Relaxed surfaces of PbDy3B (Pm-3m)

Miller indices refer to the conventional cell with roughly a = 5.0 Å. A slab's termination, or an adsorbate's site, needn't be the most stable one. Unless it was free, the lattice is the bulk crystal's, which may come from another functional.

A (100) slab (3 B, 9 Dy and 3 Pb atoms), relaxed in PBEsol with the first 5 atoms held:
15
Lattice="4.9637 0 0 0 4.9637 0 0 0 27.7493" pbc="T T F"
Pb 0 0 12.634
Dy 2.482 2.482 12.634
Dy 2.482 0 15.116
Dy 0 2.482 15.116
B 2.482 2.482 15.116
Dy 2.482 2.482 7.658
Pb 0 0 7.946
Dy 2.482 0 10.115
Dy 0 2.482 10.115
B 2.482 2.482 10.091
Dy 2.482 2.482 17.631
Pb 0 0 17.654
Dy 2.482 0 20.06
Dy 0 2.482 20.06
B 2.482 2.482 20.084

A (110) slab (4 B, 12 Dy and 4 Pb atoms), relaxed in PBEsol:
20
Lattice="4.9637 0 0 0 7.0197 0 0 0 29.3795" pbc="T T F"
Dy 2.482 2.226 8.168
B 2.482 0.148 9.337
Dy 0 6.949 9.393
Pb 0 3.315 9.692
Dy 2.482 5.049 10.927
Dy 2.482 1.522 11.377
B 2.482 3.536 12.942
Pb 0 6.949 12.897
Dy 0 3.456 12.996
Dy 2.482 5.449 14.482
Dy 2.482 1.939 14.898
B 2.482 0.026 16.437
Dy 0 6.965 16.383
Pb 0 3.439 16.482
Dy 2.482 5.032 18.002
Dy 2.482 1.539 18.452
Pb 0 6.825 19.688
Dy 0 3.439 19.986
B 2.482 3.658 20.042
Dy 2.482 5.736 21.212

A (310) slab (14 B, 42 Dy and 14 Pb atoms), relaxed in PBEsol:
70
Lattice="9.9274 0 0 0 15.6966 0 0 0 26.3276" pbc="T T F"
Dy 2.482 7.883 7.849
Dy 2.482 0.958 8.081
B 7.446 14.043 8.492
B 2.482 14.304 8.452
Dy 5 14.316 8.525
Dy 9.891 14.316 8.525
Pb 0.062 6.206 8.794
Pb 4.902 6.206 8.794
Dy 7.446 3.95 9.256
Dy 2.482 4.072 9.316
Dy 2.482 11.858 9.269
Dy 7.446 11.854 9.36
B 2.482 9.394 9.837
Dy 4.983 9.311 9.917
Dy 9.908 9.311 9.917
B 7.446 9.494 10.007
Pb 0.101 1.608 10.152
Pb 4.863 1.608 10.152
Dy 7.446 7.049 10.618
Dy 7.446 15.209 10.636
Dy 2.482 14.88 10.889
Dy 2.482 7.067 11.001
Pb 0.021 12.558 11.505
Pb 4.943 12.558 11.505
B 7.446 4.717 11.574
B 2.482 4.672 11.65
Dy 4.967 4.699 11.655
Dy 9.924 4.699 11.655
Dy 2.482 10.158 12.343
Dy 7.446 10.187 12.309
Dy 7.446 2.39 12.355
Dy 2.482 2.359 12.535
B 7.446 15.694 13.101
Dy 0 0 13.164
B 2.482 0.003 13.227
Dy 4.964 0 13.164
Pb 0 7.848 13.164
Pb 4.964 7.848 13.164
Dy 7.446 13.337 13.793
Dy 2.482 5.51 14.018
Dy 7.446 5.539 13.984
Dy 2.482 13.307 13.973
Dy 0.003 10.997 14.673
Dy 4.96 10.997 14.673
B 7.446 11.024 14.678
Pb 4.984 3.138 14.822
Pb 9.907 3.138 14.822
B 2.482 10.98 14.753
Dy 7.446 8.63 15.327
Dy 7.446 0.816 15.439
Dy 2.482 0.487 15.692
Dy 2.482 8.648 15.709
Pb 5.065 14.089 16.176
Pb 9.827 14.089 16.176
B 2.482 6.203 16.32
Dy 0.019 6.385 16.41
Dy 4.945 6.385 16.41
B 7.446 6.303 16.49
Dy 2.482 3.843 16.968
Dy 7.446 11.625 17.012
Dy 7.446 3.838 17.059
Dy 2.482 11.747 17.071
Pb 5.026 9.49 17.534
Pb 9.865 9.49 17.534
Dy 0.036 1.381 17.803
Dy 4.927 1.381 17.803
B 2.482 1.654 17.836
B 7.446 1.392 17.876
Dy 7.446 14.739 18.247
Dy 7.446 7.813 18.479

A (210) slab (12 B, 36 Dy and 12 Pb atoms), relaxed in PBEsol:
60
Lattice="9.9274 0 0 0 11.0992 0 0 0 28.659" pbc="T T F"
Dy 2.457 1.334 8.054
Pb 9.896 6.611 8.108
Dy 9.896 9.842 8.627
B 2.482 10.2 8.739
Dy 7.802 4.298 8.841
Dy 2.179 4.495 8.846
B 7.436 9.974 8.843
Dy 4.992 10.221 8.825
Dy 2.455 7.811 9.793
Dy 7.443 7.782 9.839
Pb 4.887 2.263 9.967
Pb 0.089 2.237 10.072
Dy 7.529 0.138 10.865
B 7.442 5.503 10.916
Dy 4.957 5.471 10.956
B 2.49 5.584 10.96
Dy 2.4 11.038 11.07
Dy 0.005 5.574 11.183
Pb 4.965 8.887 12.031
Dy 7.426 3.335 12.126
Pb 0.003 8.884 12.111
Dy 2.498 3.352 12.184
Dy 4.964 1.088 13.207
B 7.45 1.1 13.22
Dy 2.526 6.719 13.204
Dy 7.403 6.685 13.162
Dy 0.003 1.094 13.252
B 2.488 1.116 13.271
Dy 7.451 9.961 14.235
Pb 4.968 4.447 14.283
Pb 0.004 4.432 14.376
Dy 2.488 10.018 14.424
B 2.486 7.78 15.439
Dy 4.967 7.785 15.407
B 7.452 7.763 15.388
Dy 2.44 2.194 15.497
Dy 7.489 2.16 15.456
Dy 0 7.791 15.452
Dy 2.462 5.545 16.533
Dy 7.462 5.527 16.475
Pb 4.967 11.094 16.548
Pb 0.001 11.092 16.628
Dy 4.969 3.305 17.477
Dy 7.363 8.94 17.589
B 7.454 3.295 17.699
B 2.479 3.377 17.743
Dy 9.921 3.408 17.703
Dy 2.566 8.741 17.794
Pb 5.052 6.643 18.587
Pb 9.851 6.617 18.692
Dy 2.479 1.097 18.82
Dy 7.419 1.068 18.866
Dy 7.143 4.385 19.813
Dy 2.838 4.582 19.818
Dy 0.028 9.758 19.834
B 2.472 10.005 19.816
B 7.446 9.779 19.92
Dy 4.932 10.137 20.032
Pb 4.932 2.268 20.551
Dy 7.421 7.546 20.605
